Relaxed structures from a DFT study of these cases:
- MoO2Cl2 adsorbed on a full inhibitor layer of acetylacetone (enol) (bound by Hacac → C5H7O2* + ½ H2; 3.4 per nm²) on bare TiN(100)
- the reaction MoO2Cl2 → MoO2Cl* + Cl* at a full inhibitor layer of acetylacetone (enol) (bound by Hacac → C5H7O2* + ½ H2; 3.4 per nm²) on bare TiN(100)
- MoO2Cl2 adsorbed on a full inhibitor layer of acetylacetone (enol) (bound by Hacac → C5H7O2* + ½ H2; 3.4 per nm²), less one molecule per cell, on bare TiN(100)
- the reaction MoO2Cl2 → MoO2Cl* + Cl* at a full inhibitor layer of acetylacetone (enol) (bound by Hacac → C5H7O2* + ½ H2; 3.4 per nm²), less one molecule per cell, on bare TiN(100)
- the reaction MoO2Cl2 → MoO2Cl2* (between the inhibitors) at a full inhibitor layer of acetylacetone (enol) (bound by Hacac → C5H7O2* + ½ H2; 3.4 per nm²), less one molecule per cell, on bare TiN(100)

They can include metastable forms and reference structures, such as a clean host or a free molecule. Learned potentials proposed many of the starting structures, and made any amorphous part.

A slab (C30Cl2H42MoN80O14Ti80), relaxed in r2SCAN+rVV10 with the first 80 atoms held:
249
Lattice="13.3585 0 0 0 13.3585 0 0 0 30" pbc="T T F"
N 0 0 6
N 6.679 0 6
Ti 4.676 0.668 6
Ti 11.355 0.668 6
N 2.672 1.336 6
N 9.351 1.336 6
Ti 0.668 2.004 6
Ti 7.347 2.004 6
N 5.343 2.672 6
N 12.023 2.672 6
Ti 3.34 3.34 6
Ti 10.019 3.34 6
N 1.336 4.008 6
N 8.015 4.008 6
Ti 6.011 4.676 6
Ti 12.691 4.676 6
N 4.008 5.343 6
N 10.687 5.343 6
Ti 2.004 6.011 6
Ti 8.683 6.011 6
N 0 6.679 6
N 6.679 6.679 6
Ti 4.676 7.347 6
Ti 11.355 7.347 6
N 2.672 8.015 6
N 9.351 8.015 6
Ti 0.668 8.683 6
Ti 7.347 8.683 6
N 5.343 9.351 6
N 12.023 9.351 6
Ti 3.34 10.019 6
Ti 10.019 10.019 6
N 1.336 10.687 6
N 8.015 10.687 6
Ti 6.011 11.355 6
Ti 12.691 11.355 6
N 4.008 12.023 6
N 10.687 12.023 6
Ti 2.004 12.691 6
Ti 8.683 12.691 6
Ti 0 0 8.112
Ti 6.679 0 8.112
N 4.676 0.668 8.112
N 11.355 0.668 8.112
Ti 2.672 1.336 8.112
Ti 9.351 1.336 8.112
N 0.668 2.004 8.112
N 7.347 2.004 8.112
Ti 5.343 2.672 8.112
Ti 12.023 2.672 8.112
N 3.34 3.34 8.112
N 10.019 3.34 8.112
Ti 1.336 4.008 8.112
Ti 8.015 4.008 8.112
N 6.011 4.676 8.112
N 12.691 4.676 8.112
Ti 4.008 5.343 8.112
Ti 10.687 5.343 8.112
N 2.004 6.011 8.112
N 8.683 6.011 8.112
Ti 0 6.679 8.112
Ti 6.679 6.679 8.112
N 4.676 7.347 8.112
N 11.355 7.347 8.112
Ti 2.672 8.015 8.112
Ti 9.351 8.015 8.112
N 0.668 8.683 8.112
N 7.347 8.683 8.112
Ti 5.343 9.351 8.112
Ti 12.023 9.351 8.112
N 3.34 10.019 8.112
N 10.019 10.019 8.112
Ti 1.336 10.687 8.112
Ti 8.015 10.687 8.112
N 6.011 11.355 8.112
N 12.691 11.355 8.112
Ti 4.008 12.023 8.112
Ti 10.687 12.023 8.112
N 2.004 12.691 8.112
N 8.683 12.691 8.112
N 0.001 0.004 10.239
N 6.68 0.007 10.234
Ti 4.64 0.666 10.22
Ti 11.32 0.661 10.216
Ti 0.707 2.007 10.226
Ti 7.38 2.02 10.229
N 5.347 2.672 10.228
N 12.021 2.675 10.242
Ti 3.323 3.33 10.237
Ti 9.983 3.363 10.23
Ti 6.055 4.681 10.218
Ti 12.701 4.698 10.232
N 4.012 5.339 10.241
Ti 1.982 6.02 10.225
Ti 8.678 6.008 10.241
Ti 11.336 7.332 10.246
Ti 4.667 7.352 10.227
Ti 0.693 8.66 10.231
Ti 7.381 8.661 10.218
N 5.344 9.349 10.235
N 12.023 9.344 10.244
Ti 3.309 10.031 10.221
Ti 9.997 10.03 10.22
N 8.01 10.687 10.248
Ti 6.012 11.349 10.215
Ti 12.698 11.352 10.227
Ti 2.028 12.685 10.224
Ti 8.71 12.684 10.212
N 2.674 1.332 10.273
N 9.354 1.341 10.264
N 1.334 4.011 10.253
N 8.014 4.012 10.282
N 10.685 5.343 10.26
N 6.677 6.683 10.262
N 13.348 6.683 10.275
N 2.676 8.014 10.266
N 9.358 8.014 10.28
N 1.329 10.685 10.261
N 4.013 12.017 10.254
N 10.697 12.017 10.255
Ti 5.335 2.663 12.228
Ti 12.03 2.677 12.207
Ti 4.008 5.362 12.218
Ti 5.344 9.35 12.211
Ti 12.029 9.35 12.221
Ti 6.681 13.346 12.2
Ti 13.356 13.353 12.214
N 4.703 0.664 12.318
N 11.386 0.674 12.316
N 0.659 1.992 12.337
N 7.347 1.993 12.322
N 3.356 3.348 12.347
N 10.013 3.328 12.308
N 5.992 4.675 12.301
N 12.677 4.661 12.302
N 2.026 6.01 12.296
N 8.669 6.015 12.287
N 4.677 7.347 12.329
N 11.351 7.366 12.339
N 0.654 8.684 12.308
N 7.334 8.699 12.293
N 3.352 10.008 12.291
N 10.029 10.018 12.288
N 6.01 11.357 12.292
N 12.694 11.356 12.318
N 1.994 12.693 12.303
N 8.676 12.708 12.272
Ti 2.681 1.311 12.448
Ti 9.361 1.329 12.435
Ti 1.365 3.985 12.39
Ti 10.669 5.353 12.407
Ti 0.013 6.661 12.442
Ti 6.696 6.687 12.442
Ti 2.67 8.029 12.44
Ti 1.337 10.692 12.424
Ti 8.008 10.704 12.388
Ti 4.014 12.018 12.406
Ti 10.687 12.02 12.404
Ti 9.345 8.062 12.499
Ti 7.977 3.991 12.604
H 4.817 2.999 14.296
O 1.246 4.113 14.339
O 6.714 6.692 14.34
O 7.964 10.851 14.292
O 4.074 11.947 14.343
O 10.717 11.949 14.35
O 9.563 1.219 14.392
O 0.044 6.634 14.419
O 2.612 8.075 14.392
O 9.201 8.257 14.45
O 1.325 10.696 14.366
O 2.819 1.197 14.459
H 6.248 1.858 14.495
O 7.627 3.98 14.458
Cl 10.485 5.301 14.685
H 12.509 2.237 14.842
C 5.66 2.665 14.935
H 0.801 1.775 15.192
C 6.57 3.811 15.308
C 0.412 3.88 15.279
C 6.091 6.338 15.42
C 10.168 1.256 15.515
C 0.01 2.454 15.493
C 13.03 6.219 15.56
H 4.787 8.001 15.639
C 2.281 8.157 15.618
C 1.375 10.51 15.622
C 8.013 10.782 15.558
C 4.255 12.168 15.579
C 10.964 12.236 15.562
C 3.233 1.103 15.66
C 8.796 8.395 15.653
H 5.16 2.236 15.796
C 5.929 5.037 15.83
H 9.329 3.16 15.913
H 3.072 6.19 15.943
H 11.616 7.762 15.864
H 5.535 10.482 15.852
H 12.116 10.475 15.938
H 6.839 12.542 15.878
H 11.045 3.136 15.984
C 13.194 4.9 16.025
H 8.548 6.317 16.047
H 0.309 12.328 16.007
C 10.819 0.159 16.103
H 2.777 3.16 16.066
C 3.944 0.02 16.202
C 5.557 7.483 16.216
C 1.748 9.303 16.224
C 8.327 9.595 16.218
H 8.539 12.735 16.202
C 10.165 2.552 16.251
C 7.708 12.038 16.307
C 12.379 7.238 16.441
H 6.359 8.203 16.374
C 4.75 11.012 16.393
C 11.36 11.086 16.436
H 13.031 2.258 16.51
C 2.523 6.956 16.489
H 3.925 10.307 16.525
C 1.046 11.687 16.492
C 2.91 2.228 16.612
H 5.202 4.902 16.625
C 8.855 7.216 16.573
H 10.482 10.45 16.572
H 1.95 12.285 16.633
H 13.126 7.981 16.733
H 1.579 6.52 16.819
H 12.642 4.632 16.916
H 9.876 7.034 16.904
H 11.145 0.294 17.126
H 1.98 2.006 17.142
H 5.161 7.171 17.178
H 4.2 0.104 17.252
O 7.706 1.704 17.285
H 10.16 2.409 17.329
H 11.944 6.793 17.334
H 1.651 9.261 17.303
H 8.184 9.587 17.292
H 3.687 2.344 17.368
Mo 7.096 3.287 17.38
H 3.066 7.236 17.391
H 5.113 11.317 17.372
H 11.716 11.406 17.412
H 7.545 11.868 17.37
H 8.235 7.37 17.454
H 0.69 11.382 17.474
O 5.607 3.204 18.195
Cl 8.553 4.587 18.587

A slab (C25Cl2H35MoN80O12Ti80), relaxed in r2SCAN+rVV10 with the first 80 atoms held:
235
Lattice="13.3585 0 0 0 13.3585 0 0 0 27.5" pbc="T T F"
N 0 0 6
N 6.679 0 6
Ti 4.676 0.668 6
Ti 11.355 0.668 6
N 2.672 1.336 6
N 9.351 1.336 6
Ti 0.668 2.004 6
Ti 7.347 2.004 6
N 5.343 2.672 6
N 12.023 2.672 6
Ti 3.34 3.34 6
Ti 10.019 3.34 6
N 1.336 4.008 6
N 8.015 4.008 6
Ti 6.011 4.676 6
Ti 12.691 4.676 6
N 4.008 5.343 6
N 10.687 5.343 6
Ti 2.004 6.011 6
Ti 8.683 6.011 6
N 0 6.679 6
N 6.679 6.679 6
Ti 4.676 7.347 6
Ti 11.355 7.347 6
N 2.672 8.015 6
N 9.351 8.015 6
Ti 0.668 8.683 6
Ti 7.347 8.683 6
N 5.343 9.351 6
N 12.023 9.351 6
Ti 3.34 10.019 6
Ti 10.019 10.019 6
N 1.336 10.687 6
N 8.015 10.687 6
Ti 6.011 11.355 6
Ti 12.691 11.355 6
N 4.008 12.023 6
N 10.687 12.023 6
Ti 2.004 12.691 6
Ti 8.683 12.691 6
Ti 0 0 8.112
Ti 6.679 0 8.112
N 4.676 0.668 8.112
N 11.355 0.668 8.112
Ti 2.672 1.336 8.112
Ti 9.351 1.336 8.112
N 0.668 2.004 8.112
N 7.347 2.004 8.112
Ti 5.343 2.672 8.112
Ti 12.023 2.672 8.112
N 3.34 3.34 8.112
N 10.019 3.34 8.112
Ti 1.336 4.008 8.112
Ti 8.015 4.008 8.112
N 6.011 4.676 8.112
N 12.691 4.676 8.112
Ti 4.008 5.343 8.112
Ti 10.687 5.343 8.112
N 2.004 6.011 8.112
N 8.683 6.011 8.112
Ti 0 6.679 8.112
Ti 6.679 6.679 8.112
N 4.676 7.347 8.112
N 11.355 7.347 8.112
Ti 2.672 8.015 8.112
Ti 9.351 8.015 8.112
N 0.668 8.683 8.112
N 7.347 8.683 8.112
Ti 5.343 9.351 8.112
Ti 12.023 9.351 8.112
N 3.34 10.019 8.112
N 10.019 10.019 8.112
Ti 1.336 10.687 8.112
Ti 8.015 10.687 8.112
N 6.011 11.355 8.112
N 12.691 11.355 8.112
Ti 4.008 12.023 8.112
Ti 10.687 12.023 8.112
N 2.004 12.691 8.112
N 8.683 12.691 8.112
N 0.001 0.001 10.243
N 6.678 0.005 10.244
Ti 4.642 0.664 10.221
Ti 11.32 0.652 10.223
Ti 0.699 2.005 10.228
Ti 7.377 2.009 10.231
N 5.343 2.675 10.241
N 12.022 2.668 10.238
Ti 3.31 3.336 10.235
Ti 9.99 3.329 10.232
Ti 6.043 4.693 10.224
Ti 12.722 4.682 10.215
N 4.007 5.341 10.245
N 10.687 5.337 10.241
Ti 1.98 6.023 10.229
Ti 8.656 5.999 10.214
Ti 11.377 7.34 10.223
Ti 4.673 7.35 10.234
N 9.358 8.014 10.234
Ti 0.693 8.674 10.226
Ti 7.342 8.656 10.207
N 12.029 9.349 10.237
N 5.339 9.352 10.239
Ti 3.32 10.029 10.227
Ti 10.024 10.047 10.207
N 8.009 10.689 10.238
Ti 12.698 11.349 10.229
Ti 5.989 11.362 10.224
Ti 2.031 12.682 10.23
Ti 8.71 12.707 10.219
N 2.672 1.334 10.271
N 9.351 1.337 10.273
N 1.336 4.011 10.263
N 8.013 4.006 10.261
N -0.001 6.684 10.261
N 6.672 6.681 10.262
N 2.678 8.015 10.267
N 1.333 10.687 10.266
N 4.01 12.02 10.262
N 10.695 12.021 10.258
Ti 5.34 2.675 12.216
Ti 12.012 2.668 12.21
Ti 10.685 5.348 12.221
Ti 4.006 5.356 12.226
Ti 9.35 8.018 12.209
Ti 5.352 9.348 12.226
Ti 12.019 9.351 12.221
Ti 8.02 10.684 12.215
Ti 13.357 13.347 12.218
Ti 6.68 13.352 12.222
N 4.7 0.679 12.321
N 11.378 0.67 12.329
N 0.651 1.995 12.334
N 7.332 1.994 12.341
N 5.985 4.675 12.322
N 12.663 4.671 12.298
N 2.017 6.007 12.316
N 8.708 6.025 12.314
N 4.682 7.347 12.341
N 11.332 7.351 12.349
N 0.655 8.684 12.299
N 7.36 8.703 12.329
N 3.357 10.014 12.298
N 10.012 9.994 12.331
N 12.69 11.352 12.327
N 1.987 12.694 12.306
N 8.662 12.678 12.32
Ti 2.671 1.334 12.439
Ti 9.355 1.325 12.449
N 3.352 3.354 12.364
N 10.035 3.351 12.36
Ti 1.336 4.001 12.391
Ti 8.023 4.002 12.399
Ti 0.01 6.679 12.398
Ti 6.699 6.68 12.422
Ti 2.68 8.023 12.434
Ti 1.34 10.682 12.433
N 6.036 11.347 12.353
Ti 4.006 12.023 12.417
Ti 10.682 12.016 12.413
O 9.471 1.247 14.427
O 2.769 1.277 14.413
O 1.018 4.118 14.395
O 7.788 4.173 14.364
O 13.261 6.719 14.396
O 6.771 6.803 14.406
O 2.629 8.075 14.376
O 1.337 10.635 14.375
O 10.631 11.957 14.355
O 4.01 12.06 14.355
H 12.136 2.134 14.848
H 5.495 2.457 14.872
H 0.493 1.783 15.135
C 0.012 3.876 15.132
H 7.133 1.883 15.205
C 6.888 4.017 15.249
C 12.566 6.23 15.343
C 13.029 2.436 15.418
H 11.09 7.757 15.394
C 6.391 2.624 15.491
C 9.825 1.139 15.645
C 3.274 1.282 15.585
C 6.419 6.431 15.571
C 2.224 8.071 15.583
C 1.301 10.406 15.624
C 10.633 12.121 15.614
C 4.211 12.319 15.58
H 3.293 3.411 15.745
C 12.548 4.872 15.684
H 1.921 5.992 15.804
H 9.627 3.249 15.931
C 6.35 5.09 15.973
H 5.258 8.152 16.042
H 11.772 10.355 15.982
H 0.056 12.098 16.02
C 11.718 7.207 16.101
H 5.787 10.968 16.057
C 3.933 0.199 16.175
C 1.641 9.178 16.215
H 4.161 10.306 16.224
C 10.345 13.337 16.239
H 3.504 6.535 16.325
C 2.442 6.793 16.335
C 3.096 2.546 16.382
H 11.826 4.558 16.428
H 10.058 10.254 16.409
C 10.94 10.901 16.43
C 4.771 11.197 16.396
C 9.611 2.338 16.527
H 12.757 2.29 16.465
H 6.076 2.457 16.52
C 6.031 7.536 16.508
C 0.885 11.562 16.487
H 12.377 7.943 16.571
H 1.721 12.266 16.555
H 2.058 2.635 16.712
H 6.895 8.19 16.667
H 5.816 4.866 16.888
H 11.096 6.737 16.861
H 8.628 2.255 17.001
H 4.25 0.319 17.203
H 10.501 0.021 17.309
H 10.349 2.379 17.328
H 3.739 2.567 17.26
H 1.469 9.092 17.28
H 2.092 6.845 17.365
O 7.943 10.833 17.433
O 7.143 0.206 17.515
H 5.684 7.173 17.474
H 11.154 11.138 17.471
H 0.611 11.255 17.495
H 4.793 11.417 17.461
Mo 7.655 12.205 18.404
Cl 9.46 12.688 19.744
Cl 6.072 11.709 19.984

A slab (C25Cl2H35MoN80O12Ti80), relaxed in r2SCAN+rVV10 with the first 80 atoms held:
235
Lattice="13.3585 0 0 0 13.3585 0 0 0 27.5" pbc="T T F"
N 0 0 6
N 6.679 0 6
Ti 4.676 0.668 6
Ti 11.355 0.668 6
N 2.672 1.336 6
N 9.351 1.336 6
Ti 0.668 2.004 6
Ti 7.347 2.004 6
N 5.343 2.672 6
N 12.023 2.672 6
Ti 3.34 3.34 6
Ti 10.019 3.34 6
N 1.336 4.008 6
N 8.015 4.008 6
Ti 6.011 4.676 6
Ti 12.691 4.676 6
N 4.008 5.343 6
N 10.687 5.343 6
Ti 2.004 6.011 6
Ti 8.683 6.011 6
N 0 6.679 6
N 6.679 6.679 6
Ti 4.676 7.347 6
Ti 11.355 7.347 6
N 2.672 8.015 6
N 9.351 8.015 6
Ti 0.668 8.683 6
Ti 7.347 8.683 6
N 5.343 9.351 6
N 12.023 9.351 6
Ti 3.34 10.019 6
Ti 10.019 10.019 6
N 1.336 10.687 6
N 8.015 10.687 6
Ti 6.011 11.355 6
Ti 12.691 11.355 6
N 4.008 12.023 6
N 10.687 12.023 6
Ti 2.004 12.691 6
Ti 8.683 12.691 6
Ti 0 0 8.112
Ti 6.679 0 8.112
N 4.676 0.668 8.112
N 11.355 0.668 8.112
Ti 2.672 1.336 8.112
Ti 9.351 1.336 8.112
N 0.668 2.004 8.112
N 7.347 2.004 8.112
Ti 5.343 2.672 8.112
Ti 12.023 2.672 8.112
N 3.34 3.34 8.112
N 10.019 3.34 8.112
Ti 1.336 4.008 8.112
Ti 8.015 4.008 8.112
N 6.011 4.676 8.112
N 12.691 4.676 8.112
Ti 4.008 5.343 8.112
Ti 10.687 5.343 8.112
N 2.004 6.011 8.112
N 8.683 6.011 8.112
Ti 0 6.679 8.112
Ti 6.679 6.679 8.112
N 4.676 7.347 8.112
N 11.355 7.347 8.112
Ti 2.672 8.015 8.112
Ti 9.351 8.015 8.112
N 0.668 8.683 8.112
N 7.347 8.683 8.112
Ti 5.343 9.351 8.112
Ti 12.023 9.351 8.112
N 3.34 10.019 8.112
N 10.019 10.019 8.112
Ti 1.336 10.687 8.112
Ti 8.015 10.687 8.112
N 6.011 11.355 8.112
N 12.691 11.355 8.112
Ti 4.008 12.023 8.112
Ti 10.687 12.023 8.112
N 2.004 12.691 8.112
N 8.683 12.691 8.112
N 0.001 0.002 10.239
N 6.678 0.005 10.246
Ti 4.643 0.663 10.22
Ti 11.317 0.654 10.218
Ti 0.7 2.007 10.226
Ti 7.381 2.007 10.233
N 5.344 2.675 10.241
N 12.021 2.669 10.236
Ti 3.309 3.336 10.231
Ti 9.988 3.329 10.234
Ti 6.045 4.693 10.223
Ti 12.721 4.684 10.213
N 4.007 5.342 10.245
N 10.686 5.338 10.241
Ti 1.979 6.024 10.228
Ti 8.654 5.999 10.217
Ti 11.376 7.34 10.222
Ti 4.675 7.352 10.235
N 9.357 8.014 10.238
Ti 0.695 8.673 10.226
Ti 7.342 8.661 10.213
N 12.028 9.349 10.236
N 5.339 9.353 10.242
Ti 3.32 10.03 10.229
Ti 10.016 10.046 10.21
Ti 12.703 11.347 10.224
Ti 5.995 11.359 10.233
N 10.695 12.02 10.247
Ti 2.032 12.683 10.228
Ti 8.705 12.702 10.223
N 2.672 1.335 10.267
N 9.351 1.335 10.276
N 1.335 4.012 10.263
N 8.013 4.005 10.262
N 6.671 6.682 10.262
N 13.356 6.685 10.26
N 2.679 8.015 10.268
N 1.335 10.687 10.265
N 8.008 10.688 10.253
N 4.012 12.019 10.26
Ti 5.34 2.675 12.212
Ti 12.012 2.669 12.207
Ti 10.683 5.347 12.221
Ti 4.005 5.355 12.224
Ti 9.349 8.02 12.216
Ti 5.352 9.349 12.232
Ti 12.02 9.349 12.218
Ti 0 13.349 12.212
Ti 6.68 13.352 12.227
N 4.699 0.683 12.317
N 11.381 0.673 12.315
N 0.649 1.997 12.333
N 7.334 1.992 12.346
N 5.986 4.672 12.32
N 12.661 4.672 12.295
N 2.015 6.008 12.318
N 8.706 6.022 12.319
N 4.679 7.346 12.342
N 11.331 7.351 12.346
N 0.655 8.686 12.302
N 7.356 8.695 12.327
N 3.356 10.016 12.301
N 10.018 9.993 12.326
Ti 8.017 10.683 12.264
N 12.696 11.351 12.317
N 1.986 12.697 12.302
N 8.663 12.68 12.317
Ti 2.668 1.342 12.428
N 10.036 3.347 12.366
N 3.352 3.357 12.359
Ti 1.333 4.005 12.389
Ti 8.026 3.997 12.402
Ti 0.007 6.68 12.395
Ti 6.698 6.678 12.426
Ti 2.678 8.021 12.434
Ti 1.339 10.681 12.433
N 6.028 11.35 12.355
Ti 4.006 12.029 12.411
Ti 10.685 12.009 12.381
Ti 9.362 1.317 12.461
O 10.686 12.004 14.287
O 3.987 12.1 14.347
O 2.76 1.315 14.398
O 1.006 4.123 14.394
O 7.801 4.137 14.369
O 13.235 6.721 14.394
O 6.737 6.752 14.408
O 2.615 8.064 14.377
O 1.351 10.66 14.391
O 9.51 1.199 14.462
H 12.154 2.11 14.87
H 5.598 2.317 14.908
C -0.001 3.877 15.129
H 0.516 1.794 15.16
H 7.255 1.839 15.262
C 6.907 3.959 15.257
C 12.527 6.225 15.327
C 13.04 2.435 15.435
H 11.009 7.711 15.357
Cl 8.103 10.341 15.376
C 6.476 2.549 15.53
C 10.85 12.117 15.537
C 3.297 1.346 15.556
C 6.353 6.364 15.557
C 2.168 8.047 15.569
C 1.35 10.42 15.638
H 12.216 10.502 15.572
C 4.16 12.36 15.574
C 9.88 1.058 15.673
H 3.41 3.474 15.671
C 12.516 4.866 15.666
H 1.941 5.946 15.688
H 9.491 3.131 16.044
C 6.314 5.018 15.955
H 5.168 8.082 15.998
H 5.461 10.744 15.981
C 11.659 7.195 16.072
H 0.361 12.27 16.083
C 3.946 0.264 16.151
C 1.613 9.163 16.208
H 10.636 10.143 16.249
C 11.419 10.903 16.202
C 10.497 13.278 16.226
C 3.159 2.633 16.321
C 2.334 6.753 16.31
H 11.789 4.546 16.402
H 3.796 10.445 16.397
C 4.578 11.211 16.423
H 12.773 2.298 16.485
H 3.398 6.553 16.461
C 5.907 7.444 16.492
H 12.299 7.963 16.516
C 1.078 11.589 16.543
C 9.602 2.205 16.607
H 6.157 2.395 16.56
H 2.119 2.779 16.622
H 6.762 8.084 16.719
H 2.003 12.153 16.683
H 11.053 6.731 16.847
H 5.767 4.782 16.86
H 8.669 2.008 17.144
H 4.274 0.383 17.175
H 3.784 2.647 17.212
H 11.777 11.087 17.209
H 1.833 6.758 17.277
H 1.433 9.07 17.271
H 10.695 13.305 17.289
H 10.386 2.302 17.358
H 5.507 7.062 17.429
Mo 7.743 11.199 17.546
H 0.723 11.275 17.523
H 4.77 11.487 17.454
O 7.19 12.811 17.451
O 6.668 10.125 18.306
Cl 9.609 11.093 18.89

A slab (C25Cl2H35MoN80O12Ti80, net moment 0.8 μB), relaxed in r2SCAN+rVV10 with the first 80 atoms held:
235
Lattice="13.3585 0 0 0 13.3585 0 0 0 27.5" pbc="T T F"
N 0 0 6
N 6.679 0 6
Ti 4.676 0.668 6
Ti 11.355 0.668 6
N 2.672 1.336 6
N 9.351 1.336 6
Ti 0.668 2.004 6
Ti 7.347 2.004 6
N 5.343 2.672 6
N 12.023 2.672 6
Ti 3.34 3.34 6
Ti 10.019 3.34 6
N 1.336 4.008 6
N 8.015 4.008 6
Ti 6.011 4.676 6
Ti 12.691 4.676 6
N 4.008 5.343 6
N 10.687 5.343 6
Ti 2.004 6.011 6
Ti 8.683 6.011 6
N 0 6.679 6
N 6.679 6.679 6
Ti 4.676 7.347 6
Ti 11.355 7.347 6
N 2.672 8.015 6
N 9.351 8.015 6
Ti 0.668 8.683 6
Ti 7.347 8.683 6
N 5.343 9.351 6
N 12.023 9.351 6
Ti 3.34 10.019 6
Ti 10.019 10.019 6
N 1.336 10.687 6
N 8.015 10.687 6
Ti 6.011 11.355 6
Ti 12.691 11.355 6
N 4.008 12.023 6
N 10.687 12.023 6
Ti 2.004 12.691 6
Ti 8.683 12.691 6
Ti 0 0 8.112
Ti 6.679 0 8.112
N 4.676 0.668 8.112
N 11.355 0.668 8.112
Ti 2.672 1.336 8.112
Ti 9.351 1.336 8.112
N 0.668 2.004 8.112
N 7.347 2.004 8.112
Ti 5.343 2.672 8.112
Ti 12.023 2.672 8.112
N 3.34 3.34 8.112
N 10.019 3.34 8.112
Ti 1.336 4.008 8.112
Ti 8.015 4.008 8.112
N 6.011 4.676 8.112
N 12.691 4.676 8.112
Ti 4.008 5.343 8.112
Ti 10.687 5.343 8.112
N 2.004 6.011 8.112
N 8.683 6.011 8.112
Ti 0 6.679 8.112
Ti 6.679 6.679 8.112
N 4.676 7.347 8.112
N 11.355 7.347 8.112
Ti 2.672 8.015 8.112
Ti 9.351 8.015 8.112
N 0.668 8.683 8.112
N 7.347 8.683 8.112
Ti 5.343 9.351 8.112
Ti 12.023 9.351 8.112
N 3.34 10.019 8.112
N 10.019 10.019 8.112
Ti 1.336 10.687 8.112
Ti 8.015 10.687 8.112
N 6.011 11.355 8.112
N 12.691 11.355 8.112
Ti 4.008 12.023 8.112
Ti 10.687 12.023 8.112
N 2.004 12.691 8.112
N 8.683 12.691 8.112
N 0.001 0.002 10.242
N 6.678 0.005 10.244
Ti 4.642 0.664 10.221
Ti 11.32 0.652 10.222
Ti 0.7 2.005 10.228
Ti 7.377 2.009 10.231
N 5.343 2.675 10.242
N 12.022 2.668 10.238
Ti 3.311 3.335 10.235
Ti 9.989 3.329 10.232
Ti 6.043 4.693 10.224
Ti 12.723 4.682 10.215
N 4.007 5.341 10.247
N 10.687 5.337 10.24
Ti 1.98 6.023 10.23
Ti 8.655 5.999 10.213
Ti 11.377 7.34 10.222
Ti 4.672 7.351 10.233
N 9.358 8.014 10.235
Ti 0.692 8.674 10.227
Ti 7.341 8.656 10.206
N 12.029 9.349 10.236
N 5.339 9.353 10.239
Ti 3.32 10.029 10.227
Ti 10.024 10.047 10.206
N 8.009 10.689 10.238
Ti 12.698 11.349 10.228
Ti 5.99 11.362 10.224
Ti 2.031 12.682 10.229
Ti 8.71 12.707 10.219
N 2.672 1.335 10.272
N 9.351 1.338 10.274
N 1.336 4.011 10.265
N 8.013 4.005 10.261
N -0.001 6.684 10.262
N 6.671 6.681 10.261
N 2.678 8.015 10.268
N 1.333 10.687 10.266
N 4.01 12.02 10.262
N 10.695 12.021 10.258
Ti 5.34 2.675 12.218
Ti 12.012 2.668 12.21
Ti 10.684 5.348 12.22
Ti 4.008 5.357 12.229
Ti 9.349 8.018 12.21
Ti 5.352 9.348 12.226
Ti 12.018 9.351 12.221
Ti 8.02 10.684 12.216
Ti 13.357 13.347 12.218
Ti 6.68 13.352 12.224
N 4.7 0.679 12.319
N 11.379 0.67 12.327
N 0.652 1.995 12.335
N 7.332 1.994 12.34
N 5.986 4.676 12.32
N 12.662 4.671 12.297
N 2.016 6.007 12.319
N 8.708 6.025 12.313
N 4.681 7.347 12.341
N 11.332 7.351 12.347
N 0.654 8.683 12.299
N 7.36 8.704 12.325
N 3.356 10.014 12.297
N 10.012 9.994 12.329
N 12.69 11.352 12.326
N 1.987 12.694 12.304
N 8.662 12.678 12.317
Ti 2.672 1.334 12.445
N 3.352 3.354 12.365
N 10.035 3.351 12.36
Ti 1.336 4.001 12.395
Ti 8.023 4.003 12.402
Ti 0.008 6.679 12.401
Ti 6.699 6.682 12.419
Ti 2.679 8.023 12.437
Ti 1.339 10.682 12.434
N 6.035 11.347 12.351
Ti 4.006 12.022 12.417
Ti 10.682 12.015 12.415
Ti 9.356 1.325 12.453
O 10.634 11.956 14.348
O 4.002 12.06 14.347
O 9.475 1.241 14.425
O 2.77 1.273 14.415
O 1.016 4.113 14.395
O 7.782 4.172 14.364
O 13.248 6.713 14.397
O 6.779 6.81 14.4
O 2.624 8.076 14.378
O 1.335 10.636 14.376
H 12.141 2.119 14.85
H 5.475 2.449 14.872
H 0.5 1.776 15.138
C 0.009 3.867 15.13
H 7.121 1.883 15.194
C 6.866 4.016 15.234
C 12.549 6.217 15.339
C 13.032 2.426 15.419
H 11.054 7.726 15.391
C 6.377 2.622 15.481
C 9.833 1.132 15.643
C 3.268 1.268 15.592
C 6.399 6.434 15.556
C 2.205 8.066 15.581
C 1.29 10.403 15.625
C 10.65 12.119 15.608
C 4.198 12.304 15.577
C 12.539 4.859 15.679
H 3.268 3.396 15.775
H 1.918 5.983 15.79
H 9.609 3.239 15.939
C 6.309 5.089 15.943
H 5.23 8.148 16.029
H 11.792 10.352 15.959
H 5.756 10.935 16.046
H 0.067 12.112 16.018
C 11.691 7.184 16.096
C 3.924 0.182 16.177
C 1.617 9.17 16.212
H 4.124 10.287 16.197
C 10.366 13.335 16.233
H 3.488 6.541 16.336
C 2.423 6.787 16.332
C 3.079 2.521 16.401
H 11.819 4.541 16.422
H 10.08 10.256 16.407
C 10.965 10.899 16.418
C 4.742 11.17 16.382
C 9.605 2.323 16.53
H 12.761 2.28 16.466
H 6.073 2.454 16.513
C 6.007 7.534 16.494
C 0.881 11.558 16.492
H 12.339 7.931 16.565
H 1.728 12.246 16.577
H 2.039 2.595 16.732
H 6.866 8.193 16.653
H 5.763 4.863 16.851
H 11.076 6.708 16.857
H 8.623 2.218 17.003
H 4.239 0.295 17.206
H 10.519 0.017 17.304
H 10.34 2.369 17.332
H 3.718 2.537 17.282
H 1.437 9.08 17.275
O 7.939 10.778 17.258
O 7.135 0.188 17.406
H 2.059 6.832 17.357
H 4.764 11.378 17.45
H 5.661 7.167 17.458
H 11.19 11.134 17.457
H 0.587 11.247 17.493
Mo 7.653 12.149 18.246
Cl 9.447 12.589 19.644
Cl 6.102 11.635 19.872
